Relaxed structures: Si0.03125Ge0.96875/Si0.625Ge0.375 on Ge0.9Sn0.1(001)

Each layer is strained to the substrate's lattice, and an alloy is one quasirandom cell.

Bulk Si0.625Ge0.375, strained in its (001) plane (12 Ge and 20 Si atoms), relaxed in r2SCAN+rVV10:
32
Lattice="8.1162 0 0 0 8.1162 0 0 0 10.6621" pbc="T T T"
Si 0.008 0.004 0.722
Si 0.03 4.056 0.695
Ge 4.028 4.083 0.667
Ge 4.052 8.094 0.698
Si 6.115 0.026 2.019
Ge 6.114 4.031 2.014
Si 2.003 4.066 2.034
Si 2.003 8.109 2.037
Si 2.019 2.024 3.331
Si 2.014 6.092 3.339
Si 6.097 2.003 3.357
Ge 6.102 6.113 3.366
Si 4.055 2.02 4.616
Si 4.021 6.094 4.638
Si 0.004 2.021 4.671
Si 0.038 6.093 4.693
Ge 4.05 0.003 5.985
Si 0.029 4.058 5.968
Ge 4.026 4.053 5.955
Si 0.008 8.114 5.994
Si 2.002 0.025 7.313
Si 2.002 4.032 7.311
Ge 6.113 4.09 7.308
Si 6.113 8.087 7.31
Si 2.013 2.024 8.614
Ge 6.103 2.003 8.642
Ge 2.04 6.091 8.636
Si 6.077 6.114 8.664
Ge 0.04 2.023 10.025
Ge 4.02 2.022 9.965
Si 4.076 6.097 9.974
Ge 8.097 6.095 10.032

A superlattice of the two layers (62 Ge and 34 Si atoms), relaxed in r2SCAN:
96
Lattice="8.1162 0 0 0 8.1162 0 0 0 32.7145" pbc="T T T"
Si 0.011 0.006 0.677
Ge 4.048 0.004 0.666
Ge 0.004 4.052 0.667
Ge 4.054 4.054 0.657
Ge 6.114 0 2.037
Ge 2.003 0.006 2.057
Ge 2.031 4.052 2.07
Ge 6.085 4.057 2.06
Ge 2.027 2.026 3.468
Ge 6.09 2.025 3.456
Ge 2.026 6.09 3.458
Ge 6.09 6.091 3.454
Ge 4.06 2.026 4.859
Ge 8.115 2.03 4.864
Ge 0 6.086 4.861
Ge 4.059 6.09 4.856
Ge 4.06 -0.001 6.26
Ge 8.115 -0.001 6.261
Ge 4.06 4.058 6.263
Ge 8.115 4.058 6.263
Ge 2.03 0 7.658
Ge 6.087 -0.001 7.659
Ge 2.025 4.058 7.665
Ge 6.091 4.059 7.667
Ge 2.026 2.025 9.064
Ge 6.091 2.025 9.063
Ge 2.026 6.091 9.063
Ge 6.091 6.091 9.062
Ge -0.001 2.001 10.476
Ge 4.059 2.029 10.456
Ge 4.06 6.087 10.455
Ge 8.115 6.115 10.474
Ge 0 4.059 11.849
Si 8.115 8.115 11.845
Ge 4.06 -0.001 11.853
Ge 4.059 4.059 11.856
Ge 6.121 0 13.227
Ge 2.025 4.059 13.25
Ge 1.996 8.115 13.215
Ge 6.093 4.058 13.253
Ge 2.016 2.018 14.627
Ge 6.102 2.024 14.645
Ge 2.014 6.098 14.636
Ge 6.103 6.092 14.645
Ge 4.049 2.019 16.01
Ge 4.055 6.099 16.019
Ge 0.01 2.026 16.06
Ge 0.004 6.09 16.07
Si 0.003 0.006 17.423
Ge 4.055 0.003 17.432
Si 0.031 4.053 17.4
Ge 4.026 4.057 17.399
Si 1.993 0.002 18.749
Si 6.123 0.025 18.74
Ge 6.122 4.031 18.733
Si 1.995 4.056 18.753
Si 2.012 6.093 20.048
Si 2.014 2.023 20.058
Si 6.102 2.003 20.077
Ge 6.103 6.113 20.086
Si 4.056 2.019 21.334
Si 0.002 2.021 21.398
Si 0.04 6.093 21.412
Si 4.018 6.094 21.353
Ge 4.049 0.002 22.704
Si 0.03 4.06 22.69
Ge 4.025 4.054 22.674
Si 0.008 8.112 22.717
Si 2.002 0.025 24.035
Si 2.002 4.032 24.033
Ge 6.113 4.091 24.03
Si 6.112 8.086 24.033
Si 2.012 2.024 25.337
Ge 6.103 2.003 25.366
Ge 2.04 6.091 25.361
Si 6.077 6.114 25.39
Ge 4.018 2.023 26.691
Si 4.076 6.096 26.699
Ge 0.041 2.022 26.754
Ge 8.097 6.095 26.761
Si 0.01 0.004 28.117
Si 0.03 4.056 28.089
Ge 4.027 4.084 28.06
Ge 4.049 8.094 28.086
Si 6.111 0.028 29.407
Ge 6.113 4.029 29.411
Si 2.002 4.069 29.432
Si 2.005 8.107 29.436
Si 2.024 2.026 30.727
Si 2.017 6.091 30.748
Si 6.092 1.998 30.753
Ge 6.098 6.119 30.757
Si 4.053 2.022 32.021
Si 4.029 6.093 32.047
Si 0.005 2 32.051
Si 0.028 6.114 32.085
